Relaxed structures from a DFT study of these cases:
- Pt in place of one Ru atom in the top plane of the Al/Ru-terminated RuAl(110) surface
- Pt in place of one Ru atom 2.1 Å below the Al/Ru-terminated RuAl(110) surface
- Pt in place of one Ru atom 4.2 Å below the Al/Ru-terminated RuAl(110) surface

They can include metastable forms, forms that only their symmetry keeps from distorting, and reference structures, such as a clean host or a free molecule. Many lattices were held, and may come from another functional. Learned potentials proposed many of the starting structures, and made any amorphous part.

A slab (36 Al, 1 Pt and 35 Ru atoms), relaxed in rev-vdW-DF2 with the first 24 atoms held:
72
Lattice="8.9748 0 0 -2.9916 8.4615 0 0 0 24.1" pbc="T T F"
Ru 4.487 0 5.5
Al 1.994 0.705 5.5
Ru -0.499 1.41 5.5
Al 5.983 2.115 5.5
Ru 3.49 2.821 5.5
Al 0.997 3.526 5.5
Ru -1.496 4.231 5.5
Al 4.986 4.936 5.5
Ru 2.493 5.641 5.5
Al 0 6.346 5.5
Ru -2.493 7.051 5.5
Al 3.989 7.756 5.5
Al 0 0 7.615
Ru 6.482 0.705 7.615
Al 3.989 1.41 7.615
Ru 1.496 2.115 7.615
Al -0.997 2.821 7.615
Ru 5.485 3.526 7.615
Al 2.992 4.231 7.615
Ru 0.499 4.936 7.615
Al -1.994 5.641 7.615
Ru 4.487 6.346 7.615
Al 1.994 7.051 7.615
Ru -0.499 7.756 7.615
Al 1.994 0.705 9.707
Ru -0.499 1.412 9.723
Al 5.982 2.117 9.711
Ru 3.491 2.821 9.724
Al 0.998 3.528 9.719
Ru -1.495 4.23 9.72
Al 4.986 4.936 9.713
Ru 2.492 5.642 9.72
Al -0.001 6.344 9.719
Ru 6.481 7.051 9.724
Al 3.99 7.755 9.711
Ru 1.496 8.46 9.723
Ru 6.482 0.705 11.825
Al 3.993 1.412 11.84
Ru 1.499 2.105 11.831
Al -0.996 2.822 11.84
Ru 5.483 3.526 11.828
Al 2.99 4.229 11.839
Al -1.993 5.642 11.839
Ru 4.488 6.346 11.828
Al 1.992 7.05 11.84
Ru -0.502 7.767 11.831
Al 5.979 8.459 11.84
Ru 0.499 4.936 11.852
Ru 8.472 1.414 13.939
Al 5.98 2.109 13.934
Ru 3.492 2.824 13.938
Al 1.008 3.5 13.921
Ru 7.464 4.224 13.946
Al 4.985 4.935 13.938
Ru 2.507 5.647 13.946
Al -0.012 6.371 13.92
Ru 6.478 7.046 13.939
Al 3.991 7.762 13.934
Ru 1.5 8.458 13.939
Al 1.994 0.704 13.955
Ru 6.482 0.706 16.038
Ru 1.5 2.113 16.045
Ru 5.483 3.515 16.034
Pt 0.498 4.936 16.015
Ru 4.489 6.356 16.033
Ru -0.504 7.758 16.045
Al 0.002 0.006 16.053
Al 3.986 1.404 16.052
Al 7.975 2.805 16.069
Al 3.008 4.226 16.069
Al 6.963 5.645 16.07
Al 1.997 7.068 16.069

A slab (36 Al, 1 Pt and 35 Ru atoms), relaxed in rev-vdW-DF2 with the first 24 atoms held:
72
Lattice="8.9748 0 0 -2.9916 8.4615 0 0 0 24.1" pbc="T T F"
Ru 4.487 0 5.5
Al 1.994 0.705 5.5
Ru -0.499 1.41 5.5
Al 5.983 2.115 5.5
Ru 3.49 2.821 5.5
Al 0.997 3.526 5.5
Ru -1.496 4.231 5.5
Al 4.986 4.936 5.5
Ru 2.493 5.641 5.5
Al 0 6.346 5.5
Ru -2.493 7.051 5.5
Al 3.989 7.756 5.5
Al 0 0 7.615
Ru 6.482 0.705 7.615
Al 3.989 1.41 7.615
Ru 1.496 2.115 7.615
Al -0.997 2.821 7.615
Ru 5.485 3.526 7.615
Al 2.992 4.231 7.615
Ru 0.499 4.936 7.615
Al -1.994 5.641 7.615
Ru 4.487 6.346 7.615
Al 1.994 7.051 7.615
Ru -0.499 7.756 7.615
Ru 4.485 0.011 9.713
Al 1.989 0.701 9.714
Ru -0.498 1.41 9.724
Al 5.989 2.119 9.714
Ru 3.493 2.809 9.713
Al 0.998 3.527 9.716
Ru -1.491 4.231 9.728
Al 4.987 4.935 9.715
Ru 2.493 5.641 9.72
Al -0.001 6.347 9.715
Ru 6.477 7.051 9.728
Al 3.988 7.755 9.716
Ru 6.483 0.707 11.836
Ru 1.495 2.113 11.836
Al -0.993 2.824 11.846
Ru 5.486 3.525 11.835
Al 3.001 4.203 11.8
Ru 0.505 4.939 11.841
Al -1.994 5.641 11.845
Ru 4.481 6.343 11.841
Al 1.985 7.079 11.8
Ru -0.499 7.757 11.835
Al 5.98 8.458 11.846
Al 3.989 1.41 11.851
Al 1.999 0.703 13.939
Al 5.979 2.117 13.939
Ru 3.486 2.836 13.947
Al 0.983 3.496 13.946
Al 5.024 4.921 13.943
Pt 2.493 5.641 13.928
Al -0.037 6.361 13.943
Al 4.004 7.785 13.946
Ru 1.501 8.446 13.947
Ru -0.498 1.41 13.957
Ru -1.483 4.229 13.952
Ru 6.47 7.052 13.951
Ru 6.485 0.726 16.042
Al 3.989 1.411 16.05
Ru 1.493 2.094 16.042
Ru 5.487 3.516 16.046
Ru 0.515 4.952 16.026
Ru 4.472 6.33 16.026
Ru -0.5 7.766 16.046
Al -0.982 2.84 16.078
Al 2.992 4.201 16.115
Al -1.994 5.641 16.075
Al 1.994 7.081 16.114
Al 5.969 8.441 16.078

A slab (36 Al, 1 Pt and 35 Ru atoms), relaxed in rev-vdW-DF2 with the first 24 atoms held:
72
Lattice="8.9748 0 0 -2.9916 8.4615 0 0 0 24.1" pbc="T T F"
Ru 4.487 0 5.5
Al 1.994 0.705 5.5
Ru -0.499 1.41 5.5
Al 5.983 2.115 5.5
Ru 3.49 2.821 5.5
Al 0.997 3.526 5.5
Ru -1.496 4.231 5.5
Al 4.986 4.936 5.5
Ru 2.493 5.641 5.5
Al 0 6.346 5.5
Ru -2.493 7.051 5.5
Al 3.989 7.756 5.5
Al 0 0 7.615
Ru 6.482 0.705 7.615
Al 3.989 1.41 7.615
Ru 1.496 2.115 7.615
Al -0.997 2.821 7.615
Ru 5.485 3.526 7.615
Al 2.992 4.231 7.615
Ru 0.499 4.936 7.615
Al -1.994 5.641 7.615
Ru 4.487 6.346 7.615
Al 1.994 7.051 7.615
Ru -0.499 7.756 7.615
Ru 4.495 0.003 9.733
Al 1.994 0.705 9.714
Ru 8.468 1.407 9.733
Al 5.977 2.134 9.687
Ru 3.491 2.821 9.724
Al 0.997 3.524 9.712
Ru -1.495 4.231 9.725
Al 4.986 4.936 9.719
Ru 2.492 5.641 9.725
Al 0 6.348 9.712
Ru 6.48 7.051 9.724
Al 3.995 7.737 9.687
Pt 6.482 0.705 11.844
Al 3.947 1.423 11.843
Ru 1.484 2.121 11.836
Al -0.981 2.853 11.845
Ru 5.487 3.515 11.841
Al 2.994 4.232 11.846
Ru 0.498 4.936 11.839
Al 6.978 5.641 11.846
Ru 4.485 6.357 11.841
Al 1.978 7.019 11.845
Ru -0.488 7.752 11.836
Al -2.95 8.449 11.843
Ru 4.499 0.007 13.937
Al 1.994 0.705 13.938
Ru 8.464 1.404 13.938
Ru 3.489 2.82 13.949
Al 0.995 3.521 13.946
Al 4.986 4.936 13.948
Al 0.002 6.352 13.945
Ru -2.492 7.052 13.949
Al 5.974 2.144 13.989
Ru -1.493 4.233 13.952
Ru 2.49 5.64 13.952
Al 3.998 7.728 13.989
Ru 1.488 2.109 16.041
Ru 0.498 4.937 16.045
Ru -0.492 7.764 16.041
Ru 6.481 0.706 16.053
Al 3.991 1.415 16.058
Al 7.977 2.818 16.06
Ru 5.483 3.54 16.063
Al 2.984 4.223 16.061
Al -1.988 5.649 16.061
Ru 4.488 6.333 16.063
Al 1.994 7.055 16.06
Al 5.979 8.457 16.059
